Relaxed surfaces of La6Ac2O10NF (P2/m)

Miller indices refer to the conventional cell with roughly a = 6.9 Å, b = 4.0 Å, c = 12.4 Å, beta = 90.5°. A slab's termination, or an adsorbate's site, needn't be the most stable one. Unless it was free, the lattice is the bulk crystal's, which may come from another functional.

A (001) slab (2 Ac, 1 F, 6 La, 1 N and 10 O atoms), relaxed in r2SCAN with the first 8 atoms held:
20
Lattice="3.9963 0 0 0 6.9244 0 0 0 26.4794" pbc="T T F"
Ac 0 2.35 11.71
La 1.998 5.82 11.681
O 0 4.735 12.336
O 1.998 1.124 12.411
O 1.998 5.74 14.125
O 0 2.423 14.254
La 0 4.748 14.78
La 1.998 1.093 14.855
O 0 2.281 8.05
O 1.998 5.906 7.952
La 1.998 1.179 8.611
Ac 0 4.686 8.622
O 0 0.01 10.164
O 1.998 3.567 10.178
F 1.998 3.375 16.291
N 0 0.087 16.361
La 1.998 5.816 17.838
La 0 2.11 17.914
O 0 4.497 18.166
O 1.998 1.117 18.614

A (102) slab (12 Ac, 6 F, 36 La, 6 N and 60 O atoms), relaxed in r2SCAN:
120
Lattice="7.9925 0 0 0 18.6584 0 0 0 29.5989" pbc="T T F"
O 5.994 7.463 8.053
O 1.998 7.848 8.078
F 5.994 10.452 8.089
O 5.994 16.578 8.096
O 1.998 16.814 8.137
O 5.994 0.936 8.299
La 4.102 8.792 8.32
La 7.887 8.792 8.32
Ac 4.12 18.051 8.326
Ac 7.869 18.051 8.326
La 1.998 6.064 9.842
La 5.994 5.984 9.866
La 5.994 15.187 9.916
La 1.998 15.304 9.88
O 4.065 7.285 10.047
O 7.923 7.285 10.047
O 0.071 10.208 10.143
O 3.926 10.208 10.143
O 0.14 0.967 10.235
O 3.856 0.967 10.235
La 5.994 2.093 10.319
O 0.227 4.315 10.266
O 3.769 4.315 10.266
O 4.048 16.64 10.294
O 7.94 16.64 10.294
N 0.043 13.522 10.447
N 3.953 13.522 10.447
La 5.994 11.641 10.501
La 1.998 2.397 10.632
La 1.998 11.757 10.657
Ac 0.023 8.617 12.11
Ac 3.973 8.617 12.11
O 5.994 0.537 12.22
O 1.998 6.727 12.207
La 0.046 18.089 12.184
La 3.95 18.089 12.184
O 5.994 6.668 12.29
O 5.994 9.982 12.337
O 1.998 0.649 12.389
O 5.994 3.405 12.442
O 1.998 10.016 12.443
F 1.998 16.101 12.431
F 5.994 15.968 12.518
O 1.998 3.436 12.672
O 5.994 12.79 12.67
Ac 4.019 4.8 12.839
Ac 7.97 4.8 12.839
O 1.998 12.832 12.768
La 4.012 14.018 12.863
La 7.977 14.018 12.863
La 5.994 1.822 14.308
La 5.994 11.155 14.374
La 1.998 1.814 14.452
La 1.998 11.177 14.454
N 0 0 14.799
N 3.996 0 14.799
O 4.052 3.188 14.806
O 7.937 3.188 14.806
O 0.027 6.273 14.828
O 3.97 6.273 14.828
O 0 9.329 14.799
O 3.996 9.329 14.799
O 4.023 12.385 14.771
O 7.966 12.385 14.771
O 0.056 15.47 14.792
O 3.941 15.47 14.792
La 5.994 7.482 15.145
La 5.994 16.845 15.147
La 1.998 7.503 15.225
La 1.998 16.836 15.29
La 0.016 4.64 16.735
La 3.981 4.64 16.735
O 5.994 5.826 16.831
Ac 0.023 13.859 16.76
Ac 3.974 13.859 16.76
O 1.998 5.868 16.929
O 5.994 15.223 16.927
F 1.998 2.69 17.081
F 5.994 2.557 17.168
O 5.994 8.642 17.156
O 1.998 15.253 17.157
O 5.994 18.01 17.209
O 1.998 8.677 17.262
O 1.998 11.99 17.309
La 4.042 0.569 17.415
La 7.947 0.569 17.415
O 5.994 11.932 17.392
O 1.998 18.121 17.379
Ac 4.019 10.041 17.488
Ac 7.969 10.041 17.488
La 5.994 6.901 18.942
La 5.994 16.261 18.967
La 1.998 7.017 19.098
N 4.04 5.136 19.151
N 7.949 5.136 19.151
O 0.052 2.018 19.305
O 3.944 2.018 19.305
O 4.223 14.344 19.333
O 7.765 14.344 19.333
La 1.998 16.566 19.28
O 4.137 17.692 19.364
O 7.852 17.692 19.364
O 4.067 8.45 19.456
O 7.922 8.45 19.456
O 0.069 11.373 19.552
O 3.927 11.373 19.552
La 5.994 3.355 19.719
La 1.998 3.471 19.683
La 1.998 12.675 19.732
La 5.994 12.594 19.756
Ac 0.123 0.608 21.273
Ac 3.873 0.608 21.273
La 0.106 9.867 21.279
La 3.89 9.867 21.279
O 1.998 17.722 21.299
O 5.994 1.844 21.461
O 1.998 2.081 21.502
F 1.998 8.207 21.51
O 5.994 10.81 21.52
O 1.998 11.196 21.545

A (11-4) slab (10 Ac, 5 F, 30 La, 5 N and 50 O atoms), relaxed in r2SCAN:
100
Lattice="7.9949 0 0 -0.0805 18.5454 0 0 0 25.9377" pbc="T T F"
O 6.019 1.534 8.018
La 3.74 9.577 8.006
Ac 0.041 0.254 8.067
La 4.047 0.331 8.127
O 2.069 1.539 8.123
O 2.012 10.929 8.058
La 0.048 9.658 8.307
O 2.064 4.681 8.522
F 6.15 7.737 8.505
O 5.781 10.542 8.473
O 6.046 13.872 8.549
O 1.901 13.961 8.505
O 2.06 17.133 8.507
O 5.91 17.151 8.536
O 6.045 4.842 8.569
N 2.092 7.971 8.59
Ac 3.989 15.112 8.727
La 0.127 5.851 8.78
La 3.973 5.896 8.837
La -0.041 15.075 8.781
La 2.066 2.917 10.027
Ac 6.031 2.925 10.037
La 1.929 12.216 10.037
La 6.012 12.193 10.178
O 4.071 0.927 10.342
O 0.013 0.896 10.384
N 0.097 10.219 10.486
F 3.813 10.238 10.541
O 0.114 4.129 10.563
O 3.986 4.174 10.551
O 3.928 13.352 10.586
O 0.025 13.452 10.583
O -0.001 6.995 10.81
O 4.112 7.125 10.84
O 4.052 16.265 10.847
O 7.897 16.3 10.764
Ac 1.988 17.595 11.044
La 5.96 17.631 11.029
La 6.118 8.34 11.113
La 1.968 8.376 11.072
La 0.06 5.374 12.581
La 7.887 14.668 12.566
Ac 4.04 5.387 12.674
La 4.075 14.678 12.661
O 1.967 6.712 12.923
O 1.937 15.906 12.908
O 2.123 0.49 13.014
O 5.952 0.452 12.963
O 2.045 3.601 12.969
O 6.042 3.601 12.969
O 6.132 6.75 12.975
O 5.979 9.694 12.978
O 2.072 9.841 13.03
F 2.005 12.874 12.969
N 6.002 12.874 12.969
O 6.025 16.054 12.959
Ac 0.05 1.815 13.264
La 7.929 11.069 13.276
La 4.03 1.828 13.357
La 4.117 11.08 13.372
La 5.886 17.408 14.825
La 6.044 8.117 14.909
Ac 2.021 8.152 14.894
La 2.041 17.372 14.866
O 7.972 0.077 15.098
O 4.09 0.207 15.128
O 7.952 9.482 15.09
O 4.106 9.447 15.174
O 0.104 3.028 15.386
O 3.976 3.073 15.375
O 3.984 12.296 15.355
O 0.081 12.396 15.352
F 0.196 15.509 15.397
N 3.912 15.528 15.451
O 0.018 6.275 15.596
O 4.077 6.306 15.554
La 5.992 13.554 15.76
La 2.023 4.285 15.91
Ac 6.053 4.277 15.901
La 2.08 13.531 15.9
La 0.116 1.306 17.101
La 3.963 1.351 17.158
Ac 0.02 10.635 17.211
La 4.05 10.672 17.157
N 1.917 17.776 17.348
O 6.039 2.36 17.369
O 2.026 2.521 17.416
O 1.949 8.614 17.431
O 6.094 8.597 17.402
O 2.109 11.787 17.433
O 5.958 11.876 17.388
F 5.854 18.011 17.433
O 6.223 15.205 17.465
La 3.961 16.09 17.631
O 2.021 5.663 17.815
La 0.043 6.871 17.81
O 6.066 5.668 17.919
Ac 4.048 6.948 17.871
O 1.997 14.818 17.88
La 0.269 16.171 17.932

A (001) slab (4 Ac, 2 F, 12 La, 2 N and 20 O atoms), relaxed in r2SCAN with the first 23 atoms held:
40
Lattice="3.9963 0 0 0 6.9244 0 0 0 38.8734" pbc="T T F"
O 0 4.735 12.336
O 1.998 1.124 12.411
O 1.998 5.74 14.125
O 0 2.423 14.254
La 0 4.748 14.78
La 1.998 1.093 14.855
N 0 0 16.352
F 1.998 3.462 16.352
La 0 2.177 17.925
La 1.998 5.832 17.85
O 0 4.502 18.451
O 1.998 1.185 18.579
O 1.998 5.8 20.294
O 0 2.189 20.368
La 1.998 1.104 21.023
Ac 0 4.574 20.995
O 1.998 3.413 22.549
O 0 6.875 22.549
Ac 0 2.252 24.104
La 1.998 5.722 24.075
O 0 4.637 24.73
O 1.998 1.026 24.805
O 1.998 5.641 26.519
O 0 2.281 8.047
O 1.998 5.902 7.952
La 1.998 1.179 8.614
Ac 0 4.686 8.619
O 0 0.012 10.161
O 1.998 3.56 10.179
Ac 0 2.352 11.709
La 1.998 5.814 11.681
O 0 2.353 26.587
La 1.998 1.037 27.222
La 0 4.624 27.174
F 1.998 3.267 28.636
N 0 0.074 28.758
La 1.998 5.772 30.186
La 0 2.033 30.313
O 0 4.435 30.471
O 1.998 1.039 31.022
